Relaxed surfaces of CuReN2 (P63/mmc)

Miller indices refer to the conventional cell with roughly a = 2.8 Å, c = 12.4 Å. A slab's termination, or an adsorbate's site, needn't be the most stable one. Unless it was free, the lattice is the bulk crystal's, which may come from another functional.

A (10-12) slab (10 Cu, 20 N and 10 Re atoms), relaxed in r2SCAN:
40
Lattice="2.8216 0 0 0 13.3227 0 0 0 24.9814" pbc="T T F"
N 1.411 3.259 7.286
N 0 9.77 7.348
Re 0 1.992 7.743
Cu 1.411 5.067 7.806
Cu 0 11.565 7.851
N 1.411 6.865 8.426
Re 0 8.391 8.417
N 0 0.048 8.499
N 0 2.276 9.636
N 1.411 8.991 9.71
Re 1.411 0.795 9.826
Cu 0 3.989 10.277
Cu 1.411 10.677 10.364
Re 1.411 7.154 10.595
N 0 5.715 10.866
N 1.411 12.406 10.906
N 1.411 1.35 11.811
N 0 7.98 11.822
Re 0 13.242 12.122
Cu 1.411 3.076 12.491
Cu 0 9.737 12.491
Re 0 6.232 12.86
N 1.411 4.801 13.171
N 0 11.494 13.16
N 0 0.436 14.115
N 1.411 7.068 14.075
Re 1.411 12.32 14.387
Cu 1.411 8.797 14.618
Cu 0 2.162 14.704
Re 1.411 5.357 15.156
N 0 3.876 15.346
N 1.411 10.484 15.271
N 0 6.103 16.483
Re 0 11.083 16.565
N 1.411 12.609 16.555
Cu 0 7.91 17.13
Cu 1.411 1.084 17.175
Re 0 4.16 17.239
N 0 9.704 17.633
N 1.411 2.893 17.695

A (10-11) slab (10 Cu, 20 N and 10 Re atoms), relaxed in r2SCAN with the first 16 atoms held:
40
Lattice="2.8216 0 0 1.4108 12.6325 0 0 0 26.0301" pbc="T T F"
N 2.822 3.305 10.856
Re 1.411 8.332 11.017
Cu 2.822 5.135 11.217
Re 1.411 1.937 11.417
N 2.822 6.965 11.578
N 2.822 9.384 12.055
Cu 2.822 11.214 12.416
N 1.411 0.412 12.776
N 1.411 2.832 13.254
Re 2.822 7.859 13.415
Cu 1.411 4.662 13.614
Re 2.822 1.464 13.814
N 1.411 6.492 13.975
N 1.411 8.912 14.452
Cu 1.411 10.742 14.813
N 1.411 12.572 15.174
N 2.822 10.289 7.361
Cu 2.822 12.162 7.639
N 1.411 1.366 8.032
N 1.411 3.824 8.517
Re 2.822 9.109 8.649
Cu 1.411 5.671 8.809
Re 2.822 2.455 8.974
N 1.411 7.602 8.968
N 1.411 9.963 9.795
Cu 1.411 11.764 10.102
N 2.822 0.937 10.368
N 2.822 2.334 15.664
Re 1.411 7.389 15.807
Cu 2.822 4.155 15.943
Re 1.411 0.974 16.215
N 2.822 5.965 16.281
N 2.822 8.359 16.961
Cu 2.822 10.22 17.194
N 2.822 12.043 17.598
N 1.411 1.848 18.122
Re 2.822 6.637 18.08
Cu 1.411 3.679 18.515
Re 2.822 0.474 18.573
N 1.411 5.512 18.807

A (10-10) slab (10 Cu, 20 N and 10 Re atoms), relaxed in r2SCAN:
40
Lattice="2.8216 0 0 0 12.3939 0 0 0 26.738" pbc="T T F"
Cu 0 6.387 7.076
N 0 4.511 7.281
N 0 8.235 7.325
Re 1.411 3.438 8.122
Re 0 9.04 8.871
N 1.411 1.866 9.514
N 1.411 10.431 9.496
Cu 1.411 12.34 9.569
N 1.411 4.337 9.805
N 1.411 7.958 9.812
Cu 1.411 6.149 9.924
Re 0 3.024 10.494
Re 1.411 9.287 11.362
N 0 1.807 12.123
N 0 4.275 12.134
Cu 0 12.355 12.125
Cu 0 6.159 12.187
N 0 8.041 12.173
N 0 10.513 12.163
Re 1.411 3.055 12.942
Re 0 9.252 13.796
N 1.411 1.844 14.565
N 1.411 4.316 14.575
Cu 1.411 6.158 14.613
N 1.411 8.004 14.615
N 1.411 10.472 14.604
Cu 1.411 12.356 14.551
Re 0 3.09 15.376
Re 1.411 9.221 16.244
Cu 0 12.346 16.814
N 0 1.761 16.926
N 0 10.534 16.933
N 0 4.235 17.242
Cu 0 6.143 17.169
N 0 8.063 17.224
Re 1.411 2.843 17.867
Re 0 9.635 18.616
N 1.411 2.038 19.413
N 1.411 10.708 19.457
Cu 1.411 0.19 19.662

A (20-23) slab (18 Cu, 36 N and 18 Re atoms), relaxed in r2SCAN with the first 32 atoms held:
72
Lattice="2.8216 0 0 1.4108 25.8491 0 0 0 25.5368" pbc="T T F"
Re 1.411 1.354 10.62
Cu 2.822 4.557 10.718
N 1.411 12.981 10.661
Re 1.411 7.759 10.816
N 2.822 21.981 10.775
N 2.822 6.345 11.247
Cu 2.822 23.77 11.304
N 1.411 15.346 11.361
Re 2.822 13.932 11.792
N 2.822 25.559 11.833
N 2.822 8.71 11.947
Cu 1.411 17.135 11.89
Re 2.822 20.337 11.987
N 1.411 18.923 12.419
N 1.411 2.075 12.532
Cu 2.822 10.499 12.476
Re 2.822 0.661 12.964
N 2.822 12.288 13.004
Cu 1.411 3.864 13.061
N 1.411 21.288 13.118
Re 2.822 7.066 13.159
N 1.411 5.652 13.59
Cu 1.411 23.077 13.647
N 2.822 14.653 13.704
Re 1.411 13.239 14.135
Cu 2.822 16.442 14.233
N 1.411 24.866 14.176
N 1.411 8.017 14.29
Re 1.411 19.644 14.331
Cu 1.411 9.806 14.819
N 2.822 18.23 14.762
N 2.822 1.382 14.876
N 2.822 10.027 7.326
Cu 2.822 11.855 7.789
N 1.411 3.537 7.858
Cu 1.411 5.387 8.236
Re 2.822 2.311 8.42
N 2.822 13.63 8.369
Re 2.822 8.756 8.519
N 1.411 22.546 8.463
N 1.411 7.239 8.685
Cu 1.411 24.402 8.887
N 2.822 16.021 9.07
N 2.822 0.458 9.372
Re 1.411 14.623 9.409
Cu 2.822 17.818 9.539
Re 1.411 21.215 9.606
N 1.411 9.486 9.744
N 2.822 19.702 9.861
Cu 1.411 11.227 10.238
N 2.822 2.796 10.274
N 1.411 11.548 15.247
Cu 2.822 3.171 15.342
Re 2.822 25.817 15.305
Re 1.411 6.407 15.511
N 2.822 20.531 15.562
N 2.822 4.948 15.861
Cu 2.822 22.36 15.97
N 1.411 13.803 16.276
Re 2.822 12.292 16.459
N 2.822 24.141 16.548
Re 2.822 18.73 16.59
N 2.822 7.304 16.747
Cu 1.411 15.659 16.723
Cu 2.822 9.172 17.235
N 1.411 17.511 17.151
N 1.411 0.68 17.28
N 2.822 11.005 17.643
Re 1.411 25.12 17.61
Re 2.822 5.472 17.707
Cu 1.411 2.472 17.846
N 1.411 4.275 18.314

A (10-13) slab (20 Cu, 40 N and 20 Re atoms), relaxed in r2SCAN:
80
Lattice="2.8216 0 0 0 28.7992 0 0 0 25.0361" pbc="T T F"
N 1.411 10.298 7.375
N 0 24.739 7.426
Cu 0 5.514 7.599
N 0 7.335 8.009
N 1.411 21.867 8.009
Cu 1.411 11.935 8.228
N 1.411 2.435 8.324
Re 1.411 8.805 8.263
N 0 16.829 8.331
Re 0 23.206 8.263
Cu 0 26.374 8.257
Re 0 1.161 8.725
Re 1.411 15.536 8.674
Cu 1.411 4.115 9.108
N 1.411 13.545 9.212
Cu 0 18.493 9.151
N 0 27.968 9.263
N 0 9.163 9.652
N 1.411 23.599 9.669
N 0 20.105 10.132
N 1.411 5.686 10.186
Re 0 7.183 10.188
Re 1.411 21.596 10.151
N 0 1.232 10.649
Cu 0 10.683 10.622
Re 0 14.12 10.615
N 1.411 15.612 10.594
Cu 1.411 25.11 10.653
Re 1.411 28.538 10.669
Cu 0 2.824 11.543
N 1.411 7.791 11.533
N 0 12.288 11.461
Cu 1.411 17.228 11.452
N 0 22.191 11.509
N 1.411 26.707 11.506
Re 0 20.292 12.204
Re 1.411 5.9 12.255
N 1.411 18.839 12.318
N 0 4.449 12.377
Cu 1.411 9.424 12.518
Cu 0 23.823 12.518
N 1.411 0.008 12.718
N 0 14.398 12.659
Re 1.411 12.947 12.781
Re 0 27.355 12.832
N 1.411 11.056 13.503
Cu 0 16.023 13.493
N 1.411 20.939 13.53
N 0 25.456 13.528
Cu 1.411 1.619 13.584
N 0 6.559 13.575
N 1.411 3.235 14.442
Re 0 4.727 14.421
Cu 0 8.164 14.414
N 0 17.615 14.387
Re 1.411 19.108 14.367
Cu 1.411 22.536 14.383
Re 0 11.664 14.848
N 1.411 13.161 14.85
Re 1.411 26.051 14.885
N 0 27.541 14.904
N 0 9.684 15.384
N 1.411 24.048 15.367
N 1.411 5.302 15.824
N 0 19.678 15.773
Cu 0 0.354 15.885
Cu 1.411 14.732 15.928
Re 0 17.686 16.311
Re 1.411 3.311 16.362
N 0 2.018 16.705
N 1.411 16.412 16.712
Cu 1.411 6.912 16.808
Re 1.411 10.042 16.773
Cu 0 21.272 16.779
Re 0 24.44 16.773
N 0 11.512 17.027
N 1.411 25.779 17.027
Cu 0 13.333 17.437
N 0 22.908 17.61
N 1.411 8.549 17.662

A (20-21) slab (18 Cu, 36 N and 18 Re atoms), relaxed in r2SCAN with the first 28 atoms held:
72
Lattice="2.8216 0 0 1.4108 24.9079 0 0 0 25.5448" pbc="T T F"
N 1.411 22.572 10.908
Re 2.822 15.098 10.989
Cu 1.411 24.428 11.091
Re 1.411 8.851 11.192
N 2.822 1.377 11.274
N 2.822 3.831 11.516
Cu 2.822 5.688 11.699
N 2.822 7.544 11.882
N 2.822 9.998 12.124
Re 1.411 2.524 12.205
Cu 2.822 11.855 12.307
Re 1.411 21.185 12.408
N 2.822 13.711 12.49
N 2.822 16.165 12.732
Cu 2.822 18.022 12.915
N 2.822 19.878 13.098
N 2.822 22.333 13.34
Re 1.411 14.858 13.421
Cu 2.822 24.189 13.523
Re 2.822 8.611 13.624
N 1.411 1.137 13.705
N 1.411 3.592 13.947
Cu 1.411 5.448 14.13
N 1.411 7.304 14.313
Re 2.822 2.284 14.637
N 1.411 9.759 14.555
Cu 1.411 11.615 14.738
Re 2.822 20.945 14.84
N 2.822 10.38 7.331
Cu 2.822 12.261 7.445
Re 1.411 21.657 7.595
N 2.822 14.114 7.684
N 2.822 16.595 7.893
Cu 2.822 18.429 8.114
N 2.822 20.334 8.192
N 2.822 22.838 8.438
Re 1.411 15.297 8.503
Cu 2.822 24.72 8.743
Re 2.822 9.369 8.755
N 1.411 1.652 8.894
N 1.411 4.122 9.159
N 1.411 7.912 9.225
Cu 1.411 5.982 9.267
Re 2.822 2.802 9.742
N 1.411 10.342 9.803
Cu 1.411 12.158 9.964
Re 2.822 21.423 9.981
N 1.411 13.978 10.068
N 1.411 16.387 10.278
Cu 1.411 18.25 10.442
N 1.411 20.116 10.665
N 1.411 13.466 14.921
N 1.411 15.901 15.178
Cu 1.411 17.74 15.286
N 1.411 19.576 15.449
Re 2.822 14.599 15.858
N 1.411 22.03 15.89
Cu 1.411 23.914 15.946
Re 1.411 8.359 16.085
N 2.822 0.868 16.178
N 2.822 3.355 16.435
Cu 2.822 5.242 16.483
N 2.822 7.062 16.683
N 2.822 9.505 16.931
Re 1.411 2.036 17.03
Cu 2.822 11.326 17.083
Re 1.411 20.424 17.175
N 2.822 13.18 17.39
N 2.822 15.659 17.669
Cu 2.822 17.518 17.891
N 2.822 19.37 18.004
Re 1.411 14.337 18.252
